Relaxed structures: amorphous Ga38Zn34Ge28 oxide

A learned potential made each cell by melting and quenching, and DFT then relaxed it at 0 K.

A cell of the glass, with its volume free (Ga16Ge11O60Zn14), relaxed in r2SCAN+rVV10:
101
Lattice="10.8948 0 0 0 10.8948 0 0 0 10.8948" pbc="T T T"
O 4.36 1.346 0.029
O 2.057 2.875 0.008
O 10.118 3.878 0.126
Zn 8.906 2.234 0.35
Ge 3.721 3 0.372
O 3.785 6.501 0.397
O 6.666 6.35 0.549
Ga 6.558 4.459 0.703
Ge 5.235 7.366 0.678
O 1.535 7.59 1.268
O 7.391 2.989 1.383
O 1.119 5.031 1.511
Ga 1.315 9.429 1.461
O 3.069 10.065 1.767
Zn 4.203 0.79 1.9
O 10.16 1.952 1.874
O 3.918 2.734 2.136
Ga 10.848 3.687 2.114
O 5.384 7.893 2.399
O 8.479 10.468 2.416
Ge 1.731 6.398 2.631
O 6.167 5.052 2.828
O 5.528 10.65 2.794
Ga 9.983 0.502 2.918
O 0.393 10.006 2.937
Ga 4.156 9.177 3.013
O 9.475 4.47 3.132
O 8.413 7.191 3.089
Zn 7.774 3.365 3.202
O 3.134 5.538 3.193
Ga 6.671 6.807 3.275
O 1.291 3.073 3.474
Ga 3.017 3.749 3.45
Ge 7.144 10.814 3.461
O 2.579 7.987 3.589
O 0.339 6.711 3.673
Ge 9.596 6.126 3.808
O 7.682 1.461 4.14
Ga 5.57 4.759 4.617
O 10.641 0.788 4.725
Ga 0.379 9.895 4.839
O 4.119 3.746 4.933
O 4.173 9.426 4.85
O 7.061 9.67 4.86
Ga 0.766 2.318 5.072
O 7.117 3.815 5.052
O 5.998 6.542 5.086
Ge 2.918 8.271 5.315
O 9.857 8.915 5.41
O 9.29 5.984 5.511
O 5.4 1.285 5.856
Ga 7.03 2.065 5.851
O 10.624 3.564 5.947
O 1.65 9.282 6.031
Ge 8.337 9.406 6.106
Zn 5.35 10.369 6.128
O 2.197 2.089 6.169
Zn 8.613 4.322 6.269
O 3.481 7.039 6.393
Zn 4.197 2.701 6.621
O 1.173 5.872 6.847
Ga 6.187 7.318 6.791
O 8.371 2.505 7.049
Zn 9.882 7.157 6.983
O 7.965 7.913 6.951
O 8.255 10.753 7.173
Ge 0.191 4.5 7.349
O 5.433 8.915 7.28
O 5.814 3.459 7.568
Ge 2.612 6.277 7.814
Zn 9.6 1.169 7.884
Ga 1.707 1.854 7.939
O 9.588 5.208 7.947
O 0.5 0.51 8.034
O 3.665 4.991 8.219
Zn 1.362 9.638 8.223
O 10.717 8.374 8.291
O 3.45 2.119 8.484
O 6.153 6.495 8.456
O 0.769 3.371 8.564
Zn 7.163 2.561 8.727
O 5.926 0.685 8.751
Ga 5.461 4.786 8.784
O 2.671 7.782 8.854
Zn 4.436 8.736 8.878
O 3.218 10.307 8.946
Zn 7.527 10.64 9.148
Ge 4.276 0.767 9.233
O 8.54 1.411 9.587
O 1.339 5.775 9.558
O 7.258 4.305 9.784
Zn 7.362 7.446 9.79
Zn 9.056 5.073 9.856
Ge 9.99 8.468 9.915
O 8.364 9.16 9.869
Ga 0.935 4.216 10.41
O 9.343 6.9 10.382
O 5.561 8.641 10.442
Ga 2.215 7.014 10.54
O 4.896 4.129 10.664
O 0.371 9.43 10.73

A cell of the glass, with its volume free (Ga16Ge12O62Zn14), relaxed in r2SCAN+rVV10:
104
Lattice="10.7978 0 0 0 10.7978 0 0 0 10.7978" pbc="T T T"
O 10.564 9.329 0.109
Ge 3.585 7.792 0.249
Ge 1.241 10.156 0.185
O 3.535 1.596 0.312
O 6.234 6.03 0.263
Ge 8.424 1.361 0.416
O 10.511 3.556 0.398
O 5.106 8.646 0.865
Ga 6.507 9.765 0.868
O 7.948 8.515 0.962
O 7.524 2.709 1.06
O 8.678 5.674 1.079
O 3.635 4.245 1.179
Ge 7.399 6.849 1.238
O 9.391 0.674 1.722
Ga 2.481 5.651 1.747
Ga 10.028 4.684 1.76
Zn 9.6 9.316 1.756
O 1.782 10.701 1.822
Ga 2.705 1.56 1.989
O 3.3 7.34 1.954
O 0.64 5.773 2.326
O 6.21 10.465 2.567
Zn 4.929 8.056 2.729
O 1.243 2.456 2.82
Ga 10.248 1.844 2.9
Ga 4.371 3.961 2.878
O 6.758 7.081 2.909
Zn 7.332 2.959 3
O 9.331 3.503 3.018
O 0.186 8.575 2.984
O 4.164 2.107 3.111
O 3.078 5.104 3.465
O 6.049 4.252 3.596
Ge 0.271 6.967 3.63
Zn 1.217 10.112 3.675
O 9.368 6.438 3.91
O 8.509 9.442 3.883
Ge 7.138 10.616 4.022
Ga 8.021 7.676 4.134
O 7.765 1.457 4.167
O 10.648 0.793 4.356
O 4.615 8.62 4.443
O 2.511 0.638 4.57
Zn 9.277 4.586 4.774
Ga 1.262 2.215 4.884
Ga 4.102 1.805 5.007
O 1.186 6.722 5.068
O 0.105 3.623 5.266
Zn 2.694 5.294 5.31
O 2.852 3.152 5.498
Ga 5.97 4.438 5.551
O 4.713 5.925 5.579
Ge 5.219 7.596 5.654
O 1.136 9.538 5.684
O 6.604 10.326 5.667
O 7.822 3.918 5.848
O 7.095 7.506 5.772
Zn 9.97 10.371 5.778
O 5.497 2.672 5.883
Zn 7.645 1.916 6.107
O 4.178 0.34 6.308
Ge 2.331 10.749 6.324
O 9.583 8.553 6.644
O 9.575 5.653 6.685
Zn 0.714 7.833 6.674
O 1.36 1.407 6.786
Ga 0.185 4.523 6.853
O 9.222 0.768 7.122
O 1.898 5.105 7.131
O 4.915 8.548 7.099
Ge 8.039 8.109 7.327
Ge 5.604 10.417 7.264
Zn 2.505 3.172 7.526
O 6.146 4.836 7.496
Ga 8.028 5.09 7.568
O 6.577 1.191 7.767
Zn 5.536 2.878 8.016
O 2.407 10.08 7.958
O 1.998 7.455 8.119
O 7.258 9.53 8.056
Zn 0.08 1.255 8.338
O 0.071 3.242 8.254
O 7.66 6.809 8.389
Ga 3.505 8.644 8.418
Ga 8.066 0.379 8.581
O 3.756 2.163 8.566
O 4.759 10.242 8.907
Ge 1.873 5.906 9.05
Zn 5.649 5.911 9.117
O 8.457 4.224 9.207
O 2.614 4.322 9.34
O 0.098 5.731 9.252
Ga 3.272 0.573 9.383
O 4.318 7.292 9.465
Ge 10.184 4.158 9.599
O 9.222 1.434 9.656
O 1.354 0.706 9.833
O 5.513 3.814 9.77
Ga 3.829 3.317 10.339
O 2.732 9.267 10.433
O 7.25 0.189 10.54
Zn 7.137 4.247 10.734
O 2.213 6.518 10.763

A cell of the glass, with its volume free (Ga16Ge12O62Zn14), relaxed in r2SCAN+rVV10:
104
Lattice="11.0146 0 0 0 11.0146 0 0 0 11.0146" pbc="T T T"
O 4.832 5.881 0.105
Zn 5.078 10.578 0.175
Zn 1.143 4.16 0.443
Ga 6.328 4.908 0.489
O 9.787 10.653 0.628
O 1.282 9.414 0.677
Zn 8.344 0.801 0.889
O 10.209 7.302 0.944
Zn 3.279 5.761 1.148
Ge 8.436 7.63 1.145
Ga 4.148 2.445 1.213
O 8.498 2.84 1.215
O 5.737 3.399 1.327
O 7.494 6.038 1.492
O 2.837 3.701 1.639
O 7.715 9.079 1.846
O 4.061 9.862 1.875
O 0.027 4.618 2.028
Ga 2.211 9.933 2.109
Ga 9.773 3.327 2.436
Ga 10.687 6.331 2.44
O 4.926 1.36 2.568
O 10.631 1.776 2.724
O 2.223 0.655 2.782
O 7.792 0.709 2.791
Zn 6.684 2.378 2.76
O 2.709 6.133 2.976
O 8.976 7.061 2.991
Ge 7.754 10.072 3.302
Ge 4.625 10.828 3.256
Ge 7.768 5.77 3.447
Zn 2.867 4.191 3.559
O 8.741 4.266 3.649
O 6.111 5.214 3.583
Ge 1.026 1.57 3.679
O 2.107 8.98 3.73
O 6.03 9.807 3.818
O 0.294 6.998 4.027
Ge 2.044 7.254 4.144
O 1.498 3.097 4.436
O 6.144 2.667 4.632
O 8.896 9.654 4.575
Zn 9.52 7.785 4.816
O 4.015 10.748 4.916
O 0.655 0.484 5.043
Ge 5.755 4.4 5.143
O 3.955 4.292 5.19
O 8.13 6.304 5.178
Zn 2.175 10.267 5.295
Zn 8.922 4.201 5.675
O 8.952 2.172 5.769
O 2.608 7.014 5.752
Ga 5.556 9.816 5.774
O 6.872 0.14 5.992
Ga 7.092 1.991 6.135
O 5.49 6.075 6.074
Zn 1.027 3.711 6.242
O 7.019 8.579 6.165
Ga 10.4 1.185 6.253
O 10.579 4.995 6.31
O 7.061 4.057 6.419
Ga 3.721 5.733 6.492
Ga 8.196 9.952 6.506
O 10.164 7.894 6.713
Ga 7.057 6.81 6.794
O 4.498 9.086 7.038
O 1.691 9.449 7.013
O 9.848 10.623 7.069
O 0.437 2.222 7.313
O 2.33 4.693 7.395
Ge 10.113 6.241 7.459
Ga 10.976 9.274 7.637
O 8.458 6.009 7.848
O 6.611 1.972 7.97
Ge 3.106 8.911 7.991
O 3.259 1.793 8.102
O 4.745 4.486 8.146
Ge 3.358 3.482 8.401
Zn 6.612 3.934 8.354
O 3.156 7.165 8.521
O 6.329 7.321 8.504
O 7.644 10.025 8.506
O 0.27 6.456 8.75
Zn 10.894 2.253 9.109
Ga 1.938 5.742 9.146
Ga 7.408 0.824 9.154
O 3.082 9.945 9.383
Ga 2.789 0.73 9.531
O 8.979 1.781 9.51
Ge 6.989 8.659 9.459
O 0.008 9.194 9.454
Zn 4.791 7.1 9.696
O 2.466 4.003 9.831
O 0.978 0.836 10.015
O 7.368 4.381 10.054
O 10.646 3.777 10.281
O 8.257 7.941 10.431
O 5.51 8.895 10.37
Ga 8.855 3.388 10.489
Zn 0.407 7.587 10.532
Ge 0.173 10.443 10.746
O 6.743 0.517 10.824
O 3.843 1.152 10.967
O 1.752 6.226 10.979

A cell of the glass, with its volume free (Ga14Ge11O57Zn14), relaxed in r2SCAN+rVV10:
96
Lattice="10.7163 0 0 0 10.7163 0 0 0 10.7163" pbc="T T T"
Ge 4.621 1.535 0.168
O 10.335 1.715 0.244
Ga 9.297 0.16 0.281
Zn 3.56 5.027 0.281
O 2.614 6.782 0.421
Ge 9.183 7.622 0.491
Zn 1.31 2.477 0.602
O 5.711 5.871 0.614
Ga 8.745 2.774 0.88
O 4.896 3.116 0.861
O 9.977 4.311 0.863
O 9.698 9.234 1.075
O 5.076 0.269 1.24
O 8.041 1.055 1.333
O 5.297 8.2 1.584
O 8.983 6.688 2.031
O 2.395 2.692 2.142
Zn 1.925 6.429 2.194
O 3.728 5.393 2.272
Ge 5.101 6.619 2.346
O 8.144 3.85 2.386
Ge 9.575 4.994 2.509
Zn 4.194 3.433 2.741
O 0.646 5.161 2.941
Zn 0.021 9.156 2.906
Zn 8.132 0.074 2.982
Ge 5.02 10.692 2.973
O 3.496 9.868 3.109
O 10.231 0.243 3.201
O 6.55 6.253 3.316
O 1.507 7.995 3.301
Ga 1.293 3.423 3.355
O 10.335 2.863 3.728
Zn 6.865 4.246 3.711
O 6.481 10.067 3.67
O 4.674 1.581 3.768
O 4.225 7.244 3.91
Ga 8.022 7.212 3.855
O 9.178 8.647 3.985
Ge 3.011 8.524 4.058
O 8.96 5.47 4.224
O 5.146 4.131 4.372
Ge 9.982 1.349 4.54
O 8.194 1.263 4.681
O 2.554 3.353 4.727
O 2.417 0.555 5.102
Ge 3.523 1.881 5.121
Zn 4.256 5.638 5.141
O 7.876 7.404 5.755
O 2.984 8.551 5.817
Ga 7.227 0.235 5.922
Ga 9.48 8.493 5.872
Ge 9.442 5.366 5.961
O 10.682 1.013 6.108
O 10.561 3.991 6.131
Zn 1.847 4.13 6.333
O 2.594 5.844 6.276
O 10.439 6.776 6.305
O 0.571 9.031 6.267
O 5.535 10.231 6.302
Zn 4.854 8.535 6.51
Ga 1.569 10.614 6.583
O 4.112 2.326 6.704
O 5.115 6.675 6.728
Ga 1.55 7.439 6.651
O 8.624 9.945 6.705
O 8.062 4.76 6.812
Zn 6.855 6.129 6.784
O 6.757 1.488 7.249
Ga 4.924 0.857 7.543
Ga 9.678 0.327 7.796
O 1.459 2.849 7.787
Ge 10.457 3.336 7.829
O 3.24 10.614 7.791
O 9.237 2.15 8.034
Zn 3.843 6.077 8.07
O 0.685 0.014 8.368
O 2.238 7.314 8.421
O 10.206 4.806 8.68
Ga 7.464 1.707 8.935
Zn 2.93 3.3 8.911
O 4.359 4.567 9.164
Ga 2.24 0.104 9.318
O 8.489 0.122 9.333
O 5.493 1.247 9.382
O 4.624 7.885 9.391
Ge 2.898 7.997 9.938
O 7.584 3.122 10.128
O 2.927 1.625 10.193
Ga 0.273 5.208 10.255
O 7.736 7.774 10.253
O 1.816 4.204 10.405
Zn 6.086 4.248 10.373
O 10.619 6.978 10.498
O 2.364 9.516 10.552
Ga 5.957 7.637 10.668

A cell of the glass, with its volume free (Ga16Ge11O60Zn14), relaxed in r2SCAN+rVV10:
101
Lattice="10.711 0 0 0 10.711 0 0 0 10.711" pbc="T T T"
O 9.491 1.8 0.052
O 6.279 3.1 0.059
Ge 7.161 9.972 0.139
O 6.618 8.362 0.433
Ge 2.76 10.42 0.382
Zn 5.317 1.5 0.495
O 6.623 5.746 0.631
Zn 2.945 6.275 0.615
Ga 7.606 4.172 0.67
O 0.992 10.358 0.693
O 6.915 0.493 1.316
O 1.038 3.079 1.303
O 3.162 4.475 1.327
Ga 10.002 2.627 1.621
O 2.391 7.771 1.677
Ga 6.536 7.175 1.787
O 3.656 10.196 1.916
O 8.698 3.825 2.117
Ga 10.628 9.898 2.174
O 4.913 1.894 2.373
Zn 4.673 3.913 2.392
O 8.772 9.651 2.352
O 10.474 7.975 2.578
O 10.09 1.12 2.689
Ga 1.914 3.902 2.821
Ge 1.21 7.066 2.835
Zn 7.983 0.598 2.926
O 0.821 5.422 2.953
O 7.823 6.777 3.031
O 5.132 7.501 2.982
Ga 3.555 8.573 2.995
Ge 3.955 0.872 3.441
O 2.433 1.726 3.499
O 6.302 4.088 3.463
Ga 8.77 8.265 3.599
O 1.086 10.059 3.631
Zn 8.173 4.954 3.673
Ga 0.706 1.277 4.003
O 3.357 4.293 3.97
O 0.537 3.204 4.107
O 2.299 7.556 4.174
O 3.933 9.972 4.338
O 7.713 1.657 4.459
Ge 6.289 2.694 4.559
O 7.182 8.955 4.567
Ga 6.019 7.538 4.713
O 4.801 1.766 4.91
O 9.491 5.357 5.085
Zn 3.196 5.977 5.077
O 9.682 8.44 5.299
Ga 0.501 9.464 5.274
Ge 0.146 4.319 5.448
Zn 3.445 3.14 5.597
O 0.075 0.569 5.662
O 6.99 6.279 5.669
O 4.441 7.558 5.667
Ga 3.622 9.151 6.022
O 6.765 3.439 6.098
O 1.565 5.115 6.109
Zn 7.906 9.339 6.302
Zn 8.261 2.058 6.443
Zn 8.948 6.666 6.396
O 10.149 3.088 6.522
O 4.219 4.808 6.467
O 1.787 8.992 6.495
Ga 6.023 5.082 6.669
O 2.451 2.072 6.865
O 7.186 0.228 6.985
Ga 0.682 1.751 6.968
O 4.347 9.913 7.536
O 8.317 8.016 7.669
Zn 2.75 5.074 7.779
Ga 1.195 7.856 7.905
Ge 5.737 0.252 7.956
O 10.594 6.462 7.998
O 5.176 1.906 8.051
O 2.854 7.126 8.126
O 8.218 2.446 8.33
O 6.459 5.07 8.457
O 5.749 7.874 8.487
O 0.049 1.378 8.612
Zn 3.327 2.081 8.631
Zn 6.468 3.144 8.848
O 0.117 9.053 8.8
Ge 4.097 8.101 9.035
O 0.358 3.906 9.106
Ge 9.254 8.284 9.11
O 3.076 3.905 9.229
Ge 9.659 2.76 9.262
Ge 10.341 5.594 9.635
Ga 6.099 6.413 9.652
O 5.959 10.632 9.698
O 2.972 9.194 9.853
Zn 10.47 0.083 9.954
O 8.703 9.772 9.981
O 8.956 4.403 10.062
O 9.279 6.965 10.245
O 4.377 6.842 10.304
O 3.368 1.224 10.457
Ga 1.856 3.953 10.579
O 1.121 5.762 10.611

A cell of the glass, with its volume free (Ga16Ge12O62Zn14), relaxed in r2SCAN+rVV10:
104
Lattice="11.0045 0 0 0 11.0045 0 0 0 11.0045" pbc="T T T"
O 1.368 4.216 0.065
O 4.7 5.091 0.224
O 10.989 1.732 0.379
Zn 9.024 2.207 0.526
O 9.19 4.243 0.553
O 9.179 10.409 0.702
Zn 6.826 8.325 0.768
O 5.664 2.944 1.145
Ge 1.14 2.808 1.202
O 4.968 7.856 1.167
Ga 4.374 1.664 1.343
O 2.672 2.151 1.509
Ge 1.56 7.375 1.658
Ga 3.999 9.303 1.831
Ga 5.509 4.639 1.909
O 2.544 5.976 1.988
O 8.134 8.164 2.071
O 2.238 8.897 2.113
O 4.667 0.09 2.207
O 7.132 5.404 2.163
O 8.384 2.316 2.375
O 0.218 3.645 2.39
Ga 8.74 9.868 2.401
Zn 8.769 4.306 2.472
O 0.005 7.148 2.466
O 4.335 4.295 3.243
O 7.339 10.778 3.181
Zn 7.449 6.93 3.37
O 10.268 9.796 3.42
Ge 3.03 5.359 3.585
O 4.714 9.214 3.647
Ge 7.688 1.421 3.673
Ge 10.684 8.186 3.852
O 5.907 1.741 4.028
O 1.345 1.984 3.998
Ge 5.139 10.947 4.051
Ge 0.312 3.48 4.19
O 9.644 4.378 4.16
O 1.579 4.77 4.464
O 9.226 7.411 4.596
O 3.341 6.655 4.692
O 6.283 7.006 4.817
O 3.737 0.575 4.922
Ga 4.718 7.886 4.922
O 0.943 7.918 5.074
O 8.397 1.689 5.225
Ge 2.106 1.059 5.263
Ga 5.746 2.93 5.529
O 7.072 4.202 5.482
O 6.077 10.429 5.544
Ga 8.851 3.469 5.651
O 1.073 10.736 5.736
O 10.759 3.082 5.836
O 4.17 3.696 5.896
Zn 1.391 6.103 5.873
Ge 9.45 7.357 6.349
Zn 6.575 5.887 6.356
Ga 1.08 9.144 6.519
O 4.193 8.514 6.562
O 10.583 6.056 6.716
O 2.237 1.919 6.8
O 10.204 8.884 6.841
Ge 6.165 0.149 7.106
O 6.101 1.923 7.156
O 7.987 7.017 7.204
Zn 0.331 2.128 7.343
Ga 3.986 4.644 7.373
O 2.551 5.886 7.413
O 8.822 3.704 7.53
O 5.086 6.12 7.669
Ge 3.603 7.345 7.7
Zn 9.439 10.349 7.789
O 1.999 8.482 7.986
O 7.523 10.621 8.029
Zn 3.495 1.492 8.143
Ga 10.092 4.888 8.092
O 4.71 10.877 8.249
O 10.506 0.785 8.406
O 0.553 3.851 8.429
Zn 7.636 2.57 8.537
O 3.789 3.587 8.94
Zn 8.197 7.457 9.067
O 2.101 1.665 9.545
Ga 1.977 3.516 9.477
O 6.693 3.991 9.459
O 9.555 5.968 9.513
O 3.71 7.544 9.501
O 9.043 9.123 9.48
Ga 0.567 0.733 9.91
Ga 2.189 8.743 9.894
Ge 4.893 10.698 10.037
O 8.081 1.454 10.05
Ga 8.068 10.64 10.132
O 0.875 9.986 10.213
Ga 5.212 3.457 10.315
O 6.826 6.91 10.337
O 4.745 1.397 10.457
Zn 7.789 5.138 10.575
Ga 4.963 6.784 10.629
O 6.375 9.955 10.613
O 3.559 9.867 10.806
Zn 10.725 5.244 10.906
Zn 10.392 9.01 10.901
O 1.023 7.484 10.955
